Relaxed structures from a DFT study of the aqueous cleavage of the Si-O bond of Si(OSiH3)(OH)2-OSiH3 (a cluster model of SiO2) by acetic acid; 3 further explicit waters

They can include metastable forms and fragments. Learned potentials proposed many of the starting structures.

The reactants' complex (2 C, 18 H, 9 O and 3 Si atoms, singlet), relaxed in B3LYP-D4 in a continuum of water:
32
pbc="F F F"
O 1.084 -0.198 -0.105
Si 0.03 0.501 -1.149
O -1.239 -0.487 -1.44
O -0.41 1.897 -0.468
Si -1.412 2.833 0.444
O 0.729 0.802 -2.576
Si 1.501 0.272 -3.932
O 1.293 0.522 2.407
C 0.189 0.545 3.132
C 0.386 1.104 4.51
O -0.899 0.163 2.706
O -2.303 -1.305 0.842
O -0.272 -2.879 -2.579
O 1.856 -2.609 -0.87
H 1.429 -1.112 -0.341
H -1.717 -0.819 -0.624
H -1.702 4.073 -0.312
H -0.734 3.174 1.715
H -2.674 2.108 0.719
H 2.533 -0.727 -3.565
H 2.137 1.442 -4.579
H 0.519 -0.342 -4.856
H 1.139 0.197 1.466
H -0.507 0.94 5.124
H 1.271 0.652 4.982
H 0.576 2.187 4.421
H -3.221 -1.021 0.974
H -1.782 -0.8 1.508
H -0.756 -2.093 -2.243
H -0.853 -3.633 -2.396
H 1.142 -2.821 -1.524
H 2.672 -2.565 -1.392

The products' complex (2 C, 18 H, 9 O and 3 Si atoms, singlet), relaxed in B3LYP-D4 in a continuum of water:
32
pbc="F F F"
O 1.466 0.237 -1.257
Si 0.501 -0.807 -0.491
O -1.037 -0.289 -0.351
O 0.49 -2.255 -1.199
Si -0.064 -3.814 -1.203
O -1.026 1.986 0.997
Si -0.388 2.062 2.527
O -0.042 -2.562 1.87
C 0.882 -1.778 2.003
C 1.744 -1.654 3.22
O 1.224 -0.922 1.024
O -2.167 0.554 -2.795
O -0.22 3.678 -0.85
O 0.177 1.911 -2.908
H 1.062 0.858 -1.924
H -1.148 0.565 0.156
H 0.009 -4.296 -2.601
H -1.465 -3.863 -0.729
H 0.8 -4.653 -0.342
H -0.964 3.203 3.282
H -0.747 0.788 3.188
H 1.087 2.213 2.478
H -0.745 2.668 0.312
H 1.712 -0.617 3.586
H 2.788 -1.871 2.942
H 1.409 -2.345 4.001
H -2.291 -0.189 -3.405
H -1.904 0.144 -1.942
H -0.08 3.128 -1.659
H -0.89 4.334 -1.097
H -0.691 1.449 -3.045
H 0.517 2.134 -3.788

An intermediate (2 C, 18 H, 9 O and 3 Si atoms, singlet), relaxed in B3LYP-D4 in a continuum of water:
32
pbc="F F F"
O 0.606 0.919 -0.917
Si 0.025 -0.349 -0.015
O -0.701 -0.063 1.469
O -0.015 -1.874 -0.662
Si -1.034 -2.802 -1.562
O 1.574 -0.647 0.739
Si 2.455 -2.047 0.688
O -1.755 -0.119 -0.761
C -2.248 0.691 -1.642
C -3.705 0.484 -1.957
O -1.577 1.579 -2.204
O 0.396 1.458 3.461
O 2.191 2.893 0.037
O 2.517 1.342 2.036
H -0.088 1.328 -1.499
H -1.646 0.138 1.401
H -0.314 -4.071 -1.83
H -2.284 -3.107 -0.827
H -1.361 -2.157 -2.856
H 2.87 -2.398 -0.691
H 1.732 -3.188 1.298
H 3.675 -1.778 1.492
H -0.054 2.317 3.487
H -4.06 1.212 -2.696
H -4.295 0.569 -1.031
H -3.848 -0.539 -2.341
H -0.097 0.919 2.791
H 2.979 3.005 -0.516
H 1.637 2.203 -0.416
H 2.205 0.499 1.531
H 2.478 2.068 1.308
H 1.74 1.515 2.685

An intermediate (2 C, 18 H, 9 O and 3 Si atoms, singlet), relaxed in B3LYP-D4 in a continuum of water:
32
pbc="F F F"
O 0.35 -0.929 -0.587
Si -0.09 0.653 -0.395
O -1.162 1.356 -1.443
O 0.378 1.472 0.961
Si 1.605 2.471 1.428
O -1.548 0.078 0.609
Si -1.82 0.441 2.24
O 2.528 -0.438 -1.984
C 2.357 0.789 -1.921
C 3.321 1.77 -2.525
O 1.332 1.335 -1.325
O -3.149 -1.42 -0.581
O -0.101 -2.837 1.315
O -2.532 -3.757 0.543
H -1.613 -3.514 0.831
H -0.751 1.786 -2.208
H 1.407 2.733 2.873
H 2.922 1.826 1.22
H 1.554 3.752 0.684
H -3.064 -0.298 2.554
H -0.714 -0.055 3.079
H -2.039 1.889 2.417
H 1.182 -1.027 -1.117
H 2.792 2.385 -3.27
H 3.684 2.45 -1.738
H 4.166 1.254 -2.996
H -2.247 -0.54 0.112
H -4.074 -1.193 -0.396
H 0.11 -2.157 0.629
H 0.635 -3.466 1.287
H -2.418 -4.477 -0.096
H -3.003 -2.331 -0.196

A reactant or product on its own (2 C, 8 H, 5 O and 2 Si atoms, singlet), relaxed in B3LYP-D4 in a continuum of water:
17
pbc="F F F"
C -2.602 -0.281 -1.144
C -1.125 -0.268 -0.917
O -0.364 -1.197 -1.136
O -0.667 0.897 -0.424
Si 0.948 1.18 -0.039
O 1.049 2.725 0.433
O 1.881 1.112 -1.365
O 1.374 0.154 1.126
Si 1.427 -1.375 1.756
H -2.873 0.545 -1.819
H -2.919 -1.241 -1.567
H -3.113 -0.1 -0.185
H 0.673 3.005 1.281
H 1.965 0.275 -1.847
H 2.107 -2.283 0.806
H 0.049 -1.849 2.021
H 2.189 -1.298 3.022
